Relaxed structures from a DFT study of MoCp adsorbed on Mo(110)

They can include metastable forms and reference structures, such as a clean host or a free molecule. Learned potentials proposed many of the starting structures, and made any amorphous part.

A slab (C5H5Mo65), relaxed in rev-vdW-DF2 with the first 32 atoms held:
75
Lattice="10.9074 0 0 -3.6358 10.2836 0 0 0 25" pbc="T T F"
Mo 0 0 6
Mo 2.727 0 6
Mo 5.454 0 6
Mo 8.181 0 6
Mo -0.909 2.571 6
Mo 1.818 2.571 6
Mo 4.545 2.571 6
Mo 7.272 2.571 6
Mo -1.818 5.142 6
Mo 0.909 5.142 6
Mo 3.636 5.142 6
Mo 6.363 5.142 6
Mo -2.727 7.713 6
Mo 0 7.713 6
Mo 2.727 7.713 6
Mo 5.454 7.713 6
Mo 0.909 1.285 8.226
Mo 3.636 1.285 8.226
Mo 6.363 1.285 8.226
Mo 9.089 1.285 8.226
Mo 0 3.856 8.226
Mo 2.727 3.856 8.226
Mo 5.454 3.856 8.226
Mo 8.181 3.856 8.226
Mo -0.909 6.427 8.226
Mo 1.818 6.427 8.226
Mo 4.545 6.427 8.226
Mo 7.272 6.427 8.226
Mo -1.818 8.998 8.226
Mo 0.909 8.998 8.226
Mo 3.636 8.998 8.226
Mo 6.363 8.998 8.226
Mo 7.282 2.57 10.448
Mo -1.789 5.164 10.435
Mo 0.932 5.156 10.438
Mo 1.799 10.259 10.429
Mo 2.704 0.015 10.477
Mo 10.883 -0.001 10.453
Mo -0.9 2.568 10.486
Mo 1.817 2.588 10.463
Mo 4.545 2.556 10.465
Mo 3.649 5.13 10.477
Mo 6.373 5.149 10.464
Mo -2.727 7.721 10.455
Mo -0.001 7.716 10.46
Mo 2.738 7.706 10.471
Mo 5.458 7.708 10.47
Mo 4.527 10.272 10.455
Mo 3.661 1.279 12.617
Mo 6.371 1.264 12.638
Mo 2.753 3.825 12.63
Mo -0.923 6.434 12.584
Mo 1.813 6.431 12.578
Mo 4.549 6.409 12.629
Mo 7.258 6.444 12.617
Mo -1.793 8.966 12.6
Mo 0.929 9.004 12.585
Mo 3.652 8.961 12.605
Mo 6.387 8.993 12.6
Mo 0.927 1.252 12.739
Mo 9.112 1.303 12.724
Mo -0.022 3.869 12.664
Mo 5.457 3.877 12.674
Mo 8.162 3.892 12.651
Mo 7.218 2.55 14.461
C 10.378 1.003 14.748
C 0.872 2.898 14.725
C -0.505 3.391 14.817
C 0.878 1.429 14.869
C 9.493 2.2 14.885
H 1.718 3.486 15.105
H 10.074 0.049 15.19
H -0.741 4.29 15.391
H 1.59 0.907 15.51
H 8.842 2.143 15.812

A slab (C5H5Mo65), relaxed in rev-vdW-DF2 with the first 32 atoms held:
75
Lattice="10.9074 0 0 -3.6358 10.2836 0 0 0 25" pbc="T T F"
Mo 0 0 6
Mo 2.727 0 6
Mo 5.454 0 6
Mo 8.181 0 6
Mo -0.909 2.571 6
Mo 1.818 2.571 6
Mo 4.545 2.571 6
Mo 7.272 2.571 6
Mo -1.818 5.142 6
Mo 0.909 5.142 6
Mo 3.636 5.142 6
Mo 6.363 5.142 6
Mo -2.727 7.713 6
Mo 0 7.713 6
Mo 2.727 7.713 6
Mo 5.454 7.713 6
Mo 0.909 1.285 8.226
Mo 3.636 1.285 8.226
Mo 6.363 1.285 8.226
Mo 9.089 1.285 8.226
Mo 0 3.856 8.226
Mo 2.727 3.856 8.226
Mo 5.454 3.856 8.226
Mo 8.181 3.856 8.226
Mo -0.909 6.427 8.226
Mo 1.818 6.427 8.226
Mo 4.545 6.427 8.226
Mo 7.272 6.427 8.226
Mo -1.818 8.998 8.226
Mo 0.909 8.998 8.226
Mo 3.636 8.998 8.226
Mo 6.363 8.998 8.226
Mo 7.269 2.566 10.446
Mo 1.803 10.263 10.447
Mo 2.718 0.004 10.466
Mo 10.901 0.005 10.464
Mo -0.902 2.575 10.464
Mo 1.817 2.572 10.454
Mo 4.539 2.566 10.459
Mo 0.919 5.138 10.466
Mo 3.644 5.137 10.465
Mo 6.365 5.149 10.464
Mo -1.805 5.16 10.452
Mo 0.001 7.714 10.466
Mo 2.734 7.706 10.466
Mo 5.455 7.712 10.454
Mo 8.174 7.72 10.466
Mo 4.542 10.276 10.459
Mo 0.893 1.286 12.613
Mo 3.595 1.298 12.602
Mo 6.341 1.254 12.602
Mo 0.058 3.838 12.621
Mo 2.742 3.855 12.612
Mo 8.23 3.927 12.585
Mo -0.908 6.427 12.583
Mo 1.811 6.434 12.606
Mo 4.551 6.412 12.613
Mo 7.235 6.476 12.621
Mo -1.809 8.993 12.606
Mo 0.913 9.004 12.584
Mo 3.661 8.964 12.602
Mo 6.357 9.011 12.612
Mo 9.094 1.288 12.688
Mo 5.459 3.858 12.691
Mo 7.306 2.624 14.448
H 5.062 1.209 16.089
H 7.494 0.048 16.232
C 6.004 1.722 16.27
C 7.286 1.107 16.353
C 6.171 3.126 16.46
H 5.378 3.869 16.47
C 8.249 2.123 16.595
H 9.321 1.975 16.691
C 7.564 3.374 16.666
H 8.024 4.343 16.839

A slab (C5H5Mo65), relaxed in rev-vdW-DF2 with the first 32 atoms held:
75
Lattice="10.9074 0 0 -3.6358 10.2836 0 0 0 25" pbc="T T F"
Mo 0 0 6
Mo 2.727 0 6
Mo 5.454 0 6
Mo 8.181 0 6
Mo -0.909 2.571 6
Mo 1.818 2.571 6
Mo 4.545 2.571 6
Mo 7.272 2.571 6
Mo -1.818 5.142 6
Mo 0.909 5.142 6
Mo 3.636 5.142 6
Mo 6.363 5.142 6
Mo -2.727 7.713 6
Mo 0 7.713 6
Mo 2.727 7.713 6
Mo 5.454 7.713 6
Mo 0.909 1.285 8.226
Mo 3.636 1.285 8.226
Mo 6.363 1.285 8.226
Mo 9.089 1.285 8.226
Mo 0 3.856 8.226
Mo 2.727 3.856 8.226
Mo 5.454 3.856 8.226
Mo 8.181 3.856 8.226
Mo -0.909 6.427 8.226
Mo 1.818 6.427 8.226
Mo 4.545 6.427 8.226
Mo 7.272 6.427 8.226
Mo -1.818 8.998 8.226
Mo 0.909 8.998 8.226
Mo 3.636 8.998 8.226
Mo 6.363 8.998 8.226
Mo 5.464 0.025 10.446
Mo 1.834 2.572 10.446
Mo 4.572 2.625 10.414
Mo 9.08 5.108 10.426
Mo 8.167 7.686 10.448
Mo -0.892 2.558 10.476
Mo 7.286 2.566 10.463
Mo 0.91 5.136 10.457
Mo 3.608 5.17 10.476
Mo 6.361 5.156 10.467
Mo -0.013 7.719 10.486
Mo 2.706 7.725 10.483
Mo 5.439 7.71 10.453
Mo -3.621 10.253 10.478
Mo -0.916 10.255 10.463
Mo 4.549 10.279 10.466
Mo 3.704 1.389 12.534
Mo 6.41 1.298 12.616
Mo 9.085 1.278 12.62
Mo 0.026 3.799 12.59
Mo 8.179 3.842 12.579
Mo 2.694 3.879 12.63
Mo 5.459 3.851 12.575
Mo -0.916 6.399 12.571
Mo 7.241 6.428 12.583
Mo 4.526 6.451 12.603
Mo 3.642 9 12.592
Mo 6.364 8.993 12.614
Mo 0.921 1.22 12.68
Mo 0.917 9.054 12.739
Mo 1.762 6.457 12.753
Mo -1.868 8.946 12.818
Mo 2.764 0.362 14.452
C 0.163 6.523 14.615
C -1.206 7.139 14.685
C 1.132 7.649 14.7
C 0.379 8.879 15.096
H 0.347 5.604 15.182
H -1.998 6.553 15.161
H 2.09 7.506 15.212
C -1.068 8.544 15.174
H 0.875 9.511 15.854
H -1.669 8.795 16.063

A slab (C5H5Mo65), relaxed in rev-vdW-DF2 with the first 32 atoms held:
75
Lattice="10.9074 0 0 -3.6358 10.2836 0 0 0 25" pbc="T T F"
Mo 0 0 6
Mo 2.727 0 6
Mo 5.454 0 6
Mo 8.181 0 6
Mo -0.909 2.571 6
Mo 1.818 2.571 6
Mo 4.545 2.571 6
Mo 7.272 2.571 6
Mo -1.818 5.142 6
Mo 0.909 5.142 6
Mo 3.636 5.142 6
Mo 6.363 5.142 6
Mo -2.727 7.713 6
Mo 0 7.713 6
Mo 2.727 7.713 6
Mo 5.454 7.713 6
Mo 0.909 1.285 8.226
Mo 3.636 1.285 8.226
Mo 6.363 1.285 8.226
Mo 9.089 1.285 8.226
Mo 0 3.856 8.226
Mo 2.727 3.856 8.226
Mo 5.454 3.856 8.226
Mo 8.181 3.856 8.226
Mo -0.909 6.427 8.226
Mo 1.818 6.427 8.226
Mo 4.545 6.427 8.226
Mo 7.272 6.427 8.226
Mo -1.818 8.998 8.226
Mo 0.909 8.998 8.226
Mo 3.636 8.998 8.226
Mo 6.363 8.998 8.226
Mo 2.742 0.022 10.445
Mo -2.723 7.718 10.446
Mo 0.003 0.008 10.459
Mo -0.911 2.572 10.454
Mo 1.811 2.578 10.466
Mo 4.544 2.57 10.466
Mo 7.279 2.563 10.466
Mo 0.901 5.147 10.465
Mo 3.626 5.146 10.466
Mo 6.35 5.124 10.453
Mo 9.087 5.135 10.464
Mo 0.006 7.718 10.459
Mo 2.728 7.712 10.454
Mo 5.447 7.708 10.465
Mo 1.827 10.28 10.466
Mo 4.552 10.278 10.464
Mo 0.884 1.319 12.601
Mo 3.631 1.28 12.584
Mo 6.354 1.29 12.606
Mo 9.095 1.273 12.612
Mo 8.218 3.808 12.623
Mo -0.007 3.872 12.613
Mo 2.734 3.85 12.606
Mo 5.453 3.856 12.583
Mo 1.804 6.429 12.612
Mo 4.486 6.446 12.623
Mo 7.22 6.355 12.584
Mo -1.798 9.028 12.603
Mo 0.948 8.986 12.601
Mo 3.652 8.998 12.613
Mo -0.914 6.425 12.691
Mo 6.36 8.995 12.688
Mo 8.142 7.657 14.449
H -0.508 9.111 16.044
C -1.449 8.605 16.241
H -2.937 10.28 16.167
C -2.73 9.223 16.311
H -0.825 6.464 16.494
C -1.617 7.207 16.469
C 7.213 8.214 16.582
C 7.898 6.965 16.684
H 6.141 8.367 16.681
H 7.439 6 16.885

A slab (C5H5Mo65), relaxed in rev-vdW-DF2 with the first 32 atoms held:
75
Lattice="10.9074 0 0 -3.6358 10.2836 0 0 0 25" pbc="T T F"
Mo 0 0 6
Mo 2.727 0 6
Mo 5.454 0 6
Mo 8.181 0 6
Mo -0.909 2.571 6
Mo 1.818 2.571 6
Mo 4.545 2.571 6
Mo 7.272 2.571 6
Mo -1.818 5.142 6
Mo 0.909 5.142 6
Mo 3.636 5.142 6
Mo 6.363 5.142 6
Mo -2.727 7.713 6
Mo 0 7.713 6
Mo 2.727 7.713 6
Mo 5.454 7.713 6
Mo 0.909 1.285 8.226
Mo 3.636 1.285 8.226
Mo 6.363 1.285 8.226
Mo 9.089 1.285 8.226
Mo 0 3.856 8.226
Mo 2.727 3.856 8.226
Mo 5.454 3.856 8.226
Mo 8.181 3.856 8.226
Mo -0.909 6.427 8.226
Mo 1.818 6.427 8.226
Mo 4.545 6.427 8.226
Mo 7.272 6.427 8.226
Mo -1.818 8.998 8.226
Mo 0.909 8.998 8.226
Mo 3.636 8.998 8.226
Mo 6.363 8.998 8.226
Mo 8.193 0.027 10.448
Mo 7.281 2.604 10.426
Mo 0.881 5.088 10.414
Mo 3.62 5.141 10.446
Mo -0.01 7.688 10.446
Mo 0.014 0.003 10.453
Mo 1.845 2.543 10.476
Mo 4.544 2.577 10.457
Mo 10 2.557 10.467
Mo 9.076 5.147 10.463
Mo 6.346 5.154 10.475
Mo 2.733 7.742 10.463
Mo 5.439 7.743 10.478
Mo 8.176 7.717 10.466
Mo -0.888 10.272 10.483
Mo 1.83 10.278 10.487
Mo 1.751 6.325 12.534
Mo 0.928 1.262 12.603
Mo 6.369 1.313 12.573
Mo 9.12 1.285 12.583
Mo 2.76 3.834 12.63
Mo -0.005 3.862 12.575
Mo 5.428 3.914 12.589
Mo 8.182 3.871 12.579
Mo -0.955 6.416 12.616
Mo 7.276 6.435 12.62
Mo -1.825 8.997 12.593
Mo 6.362 9.004 12.614
Mo 4.534 6.492 12.679
Mo 0.9 8.943 12.739
Mo 3.691 1.256 12.754
Mo 3.684 9.05 12.819
Mo 2.69 7.353 14.453
C 5.285 1.191 14.617
C 4.319 0.062 14.702
C 6.655 0.579 14.689
C 1.44 9.118 15.099
H 3.36 0.203 15.214
H 7.446 1.168 15.165
H 5.097 2.111 15.182
C 2.885 9.458 15.178
H 0.946 8.484 15.856
H 3.487 9.208 16.067

A slab (C5H5Mo65), relaxed in rev-vdW-DF2 with the first 32 atoms held:
75
Lattice="10.9074 0 0 -3.6358 10.2836 0 0 0 25" pbc="T T F"
Mo 0 0 6
Mo 2.727 0 6
Mo 5.454 0 6
Mo 8.181 0 6
Mo -0.909 2.571 6
Mo 1.818 2.571 6
Mo 4.545 2.571 6
Mo 7.272 2.571 6
Mo -1.818 5.142 6
Mo 0.909 5.142 6
Mo 3.636 5.142 6
Mo 6.363 5.142 6
Mo -2.727 7.713 6
Mo 0 7.713 6
Mo 2.727 7.713 6
Mo 5.454 7.713 6
Mo 0.909 1.285 8.226
Mo 3.636 1.285 8.226
Mo 6.363 1.285 8.226
Mo 9.089 1.285 8.226
Mo 0 3.856 8.226
Mo 2.727 3.856 8.226
Mo 5.454 3.856 8.226
Mo 8.181 3.856 8.226
Mo -0.909 6.427 8.226
Mo 1.818 6.427 8.226
Mo 4.545 6.427 8.226
Mo 7.272 6.427 8.226
Mo -1.818 8.998 8.226
Mo 0.909 8.998 8.226
Mo 3.636 8.998 8.226
Mo 6.363 8.998 8.226
Mo 5.468 0.026 10.424
Mo 1.808 2.547 10.436
Mo 9.07 5.121 10.425
Mo 5.474 7.731 10.436
Mo 8.188 0.001 10.481
Mo -0.908 2.564 10.48
Mo 4.534 2.57 10.471
Mo 7.266 2.575 10.467
Mo 0.9 5.125 10.465
Mo 3.618 5.155 10.458
Mo 6.36 5.153 10.471
Mo -2.716 7.713 10.469
Mo 0.001 7.711 10.46
Mo 2.741 7.726 10.465
Mo -3.614 10.269 10.491
Mo -0.905 10.275 10.468
Mo 0.96 1.277 12.594
Mo 3.651 1.308 12.61
Mo 6.362 1.309 12.603
Mo 9.084 1.29 12.601
Mo -0.017 3.838 12.601
Mo 8.161 3.852 12.603
Mo -0.933 6.434 12.59
Mo 7.259 6.407 12.61
Mo 0.904 9.027 12.583
Mo 3.648 9.021 12.604
Mo 6.389 8.953 12.595
Mo 5.472 3.845 12.669
Mo 2.73 3.865 12.663
Mo 4.54 6.423 12.662
Mo 1.761 6.466 12.806
Mo -1.775 8.967 12.76
Mo 3.491 5.248 14.466
C 0.047 6.266 14.714
C -0.866 7.448 14.68
C 1.414 8.177 14.714
C 0.003 8.658 14.682
C 1.439 6.715 14.942
H -0.288 5.329 15.169
H 2.196 8.799 15.162
H -1.765 7.419 15.302
H -0.263 9.524 15.295
H 1.996 6.316 15.829
